Relaxed surfaces of TaVO5 (Pnma)

Miller indices refer to the conventional cell with roughly a = 11.9 Å, b = 5.5 Å, c = 6.9 Å. A slab's termination, or an adsorbate's site, needn't be the most stable one. Unless it was free, the lattice is the bulk crystal's, which may come from another functional.

A (100) slab with H2O added as an adsorbate (2 H, 41 O, 8 Ta and 8 V atoms), relaxed in r2SCAN+rVV10+U with the first 16 atoms held:
59
Lattice="5.5427 6.9564 0 -5.5427 6.9564 0 0 0 27.8663" pbc="T T F"
O -4.144 6.961 6.4
O 1.395 6.96 6.401
V -4.334 6.586 7.913
V 1.207 6.584 7.914
O -0.325 5.709 8.125
O -0.324 12.667 8.123
O -2.974 5.625 8.463
O 2.569 5.626 8.462
O -4.345 8.062 8.902
O 1.195 8.06 8.903
Ta -1.474 4.786 9.346
Ta -1.473 11.744 9.345
O 0.004 3.551 9.623
O -2.666 10.238 9.605
O 2.876 10.236 9.604
O 0.004 10.508 9.624
Ta 1.339 2.401 10.285
Ta 1.339 9.358 10.274
O -1.382 5.761 10.916
O 4.137 5.766 10.914
O -0.156 1.318 11.301
O -2.919 8.075 11.328
O 2.613 8.105 11.348
O -0.15 8.295 11.297
V -1.463 7.355 11.74
V 4.061 7.354 11.753
O 1.42 3.465 12.024
O 1.406 10.517 11.965
O -1.403 7.027 13.394
O 4.089 7.014 13.404
V 1.454 10.845 13.617
V 1.459 3.823 13.683
O -2.628 4.614 14.02
O 2.909 4.588 14.068
O 0.137 4.786 14.099
O 0.142 11.785 14.083
O 1.369 9.251 14.449
O 1.374 2.305 14.6
Ta -1.338 5.886 15.067
Ta 4.179 5.885 15.1
O -0.07 0.132 15.744
O -2.884 6.786 15.701
O 2.632 6.754 15.774
O -0.027 7.041 15.764
Ta 1.457 8.27 16.017
Ta -4.098 8.217 16.174
O -1.274 4.642 16.512
O -1.17 11.585 16.513
O 2.966 9.117 16.884
O -2.552 9.154 16.929
O 0.286 2.332 17.317
O 0.328 9.2 17.257
V -1.263 3.158 17.475
V -1.194 10.094 17.474
O -4.023 7.039 18.122
H -3.266 6.456 18.252
H -4.15 7.557 18.925
O -1.52 3.535 18.989
O -1.382 10.439 19.003

A (100) slab with NH3 added as an adsorbate (3 H, 1 N, 40 O, 8 Ta and 8 V atoms), relaxed in r2SCAN+rVV10+U with the first 16 atoms held:
60
Lattice="5.5427 6.9564 0 -5.5427 6.9564 0 0 0 27.8663" pbc="T T F"
O -4.144 6.961 6.4
O 1.395 6.96 6.401
V -4.334 6.586 7.913
V 1.207 6.584 7.914
O -0.325 5.709 8.125
O -0.324 12.667 8.123
O -2.974 5.625 8.463
O 2.569 5.626 8.462
O -4.345 8.062 8.902
O 1.195 8.06 8.903
Ta -1.474 4.786 9.346
Ta -1.473 11.744 9.345
O 0.004 3.551 9.623
O -2.666 10.238 9.605
O 2.876 10.236 9.604
O 0.004 10.508 9.624
Ta 1.34 2.403 10.268
Ta 1.337 9.36 10.297
O -1.422 5.764 10.918
O 4.159 5.754 10.917
O -0.162 1.345 11.249
O 2.61 8.062 11.341
O -0.171 8.256 11.299
O -2.94 8.116 11.372
V 4.085 7.357 11.715
V -1.494 7.348 11.766
O 1.35 3.562 11.965
O 1.398 10.389 12.043
O -1.451 6.995 13.422
O 4.23 7.032 13.361
V 1.463 3.88 13.611
V 1.483 10.694 13.727
O 2.944 4.587 13.944
O -2.594 4.546 14.083
O 0.232 4.909 14.147
O 0.121 11.696 14.229
O 1.36 2.296 14.458
O 1.408 9.264 14.577
H 1.798 6.364 14.74
Ta 4.303 5.86 15
Ta -1.409 5.854 15.108
O 2.456 6.785 15.313
O -0.088 0.124 15.793
O -2.965 6.73 15.768
O -0.144 7.092 15.822
Ta -4.081 8.281 16.031
Ta 1.33 8.184 16.447
O -1.216 4.589 16.522
O -1.558 11.795 16.567
O 3.041 8.975 16.891
O -2.579 9.13 16.859
O 0.25 9.655 17.035
O 0.337 2.25 17.274
V -1.347 10.26 17.426
V -1.222 3.074 17.456
N 1.405 7.142 18.1
H 0.76 6.399 18.338
H 2.099 7.256 18.825
O -1.452 3.404 18.978
O -1.481 10.493 18.977

A (100) slab with NH3 added as an adsorbate (3 H, 1 N, 40 O, 8 Ta and 8 V atoms), relaxed in r2SCAN+rVV10+U with the first 16 atoms held:
60
Lattice="5.5427 6.9564 0 -5.5427 6.9564 0 0 0 27.8663" pbc="T T F"
O -4.144 6.961 6.4
O 1.395 6.96 6.401
V -4.334 6.586 7.913
V 1.207 6.584 7.914
O -0.325 5.709 8.125
O -0.324 12.667 8.123
O -2.974 5.625 8.463
O 2.569 5.626 8.462
O -4.345 8.062 8.902
O 1.195 8.06 8.903
Ta -1.474 4.786 9.346
Ta -1.473 11.744 9.345
O 0.004 3.551 9.623
O -2.666 10.238 9.605
O 2.876 10.236 9.604
O 0.004 10.508 9.624
Ta 1.339 2.403 10.273
Ta 1.338 9.358 10.287
O -1.413 5.761 10.919
O 4.161 5.761 10.914
O -0.153 1.341 11.285
O 2.619 8.073 11.33
O -0.165 8.266 11.29
O -2.932 8.104 11.355
V 4.081 7.355 11.734
V -1.485 7.351 11.755
O 1.393 3.559 11.966
O 1.401 10.405 12.032
O -1.439 7.022 13.413
O 4.162 7.026 13.384
V 1.441 3.887 13.617
V 1.444 10.769 13.694
O 2.899 4.618 14.011
O -2.651 4.602 14.059
O 0.128 4.824 14.09
O 0.113 11.721 14.119
O 1.363 2.292 14.451
O 1.386 9.274 14.624
Ta -1.382 5.882 15.089
Ta 4.192 5.888 15.061
O 2.649 6.829 15.637
O -0.034 0.068 15.779
O -2.919 6.764 15.765
O -0.083 7.058 15.79
Ta -4.107 8.269 16.019
Ta 1.425 8.206 16.213
O -1.216 4.608 16.504
O -1.367 11.629 16.53
O -2.625 9.111 16.923
O 2.94 9.119 17.052
O 0.285 2.249 17.241
O 0.226 9.337 17.268
V -1.227 3.137 17.496
V -1.316 10.138 17.484
H 2.264 6.365 18.231
N 1.459 6.985 18.182
H 0.628 6.409 18.28
O -1.329 3.546 19.019
H 1.499 7.605 18.985
O -1.534 10.497 19.01

A (100) slab (40 O, 8 Ta and 8 V atoms), relaxed in r2SCAN+rVV10+U with the first 16 atoms held:
56
Lattice="5.5427 6.9564 0 -5.5427 6.9564 0 0 0 27.8663" pbc="T T F"
O -4.144 6.961 6.4
O 1.395 6.96 6.401
V -4.334 6.586 7.913
V 1.207 6.584 7.914
O -0.325 5.709 8.125
O -0.324 12.667 8.123
O -2.974 5.625 8.463
O 2.569 5.626 8.462
O -4.345 8.062 8.902
O 1.195 8.06 8.903
Ta -1.474 4.786 9.346
Ta -1.473 11.744 9.345
O 0.004 3.551 9.623
O -2.666 10.238 9.605
O 2.876 10.236 9.604
O 0.004 10.508 9.624
Ta 1.34 2.402 10.278
Ta 1.339 9.357 10.278
O -1.396 5.77 10.914
O 4.149 5.772 10.911
O -0.145 1.33 11.315
O -2.917 8.103 11.348
O 2.625 8.102 11.347
O -0.146 8.285 11.315
V -1.469 7.357 11.76
V 4.074 7.357 11.759
O 1.416 3.547 11.971
O 1.417 10.503 11.971
O -1.435 7.024 13.414
O 4.109 7.023 13.412
V 1.45 3.878 13.625
V 1.451 10.835 13.625
O -2.643 4.622 14.037
O 2.9 4.62 14.038
O 0.128 4.809 14.07
O 0.127 11.764 14.069
O 1.373 2.29 14.467
O 1.375 9.248 14.47
Ta -1.358 5.878 15.107
Ta 4.184 5.879 15.106
O -0.024 0.072 15.763
O -2.896 6.757 15.777
O 2.646 6.759 15.775
O -0.024 7.029 15.766
Ta -4.089 8.264 16.036
Ta 1.453 8.265 16.038
O -1.215 4.582 16.482
O -1.215 11.541 16.484
O -2.587 9.105 16.913
O 2.956 9.102 16.919
O 0.309 2.233 17.259
O 0.308 9.192 17.26
V -1.226 3.105 17.47
V -1.227 10.063 17.469
O -1.414 3.479 18.984
O -1.418 10.434 18.983
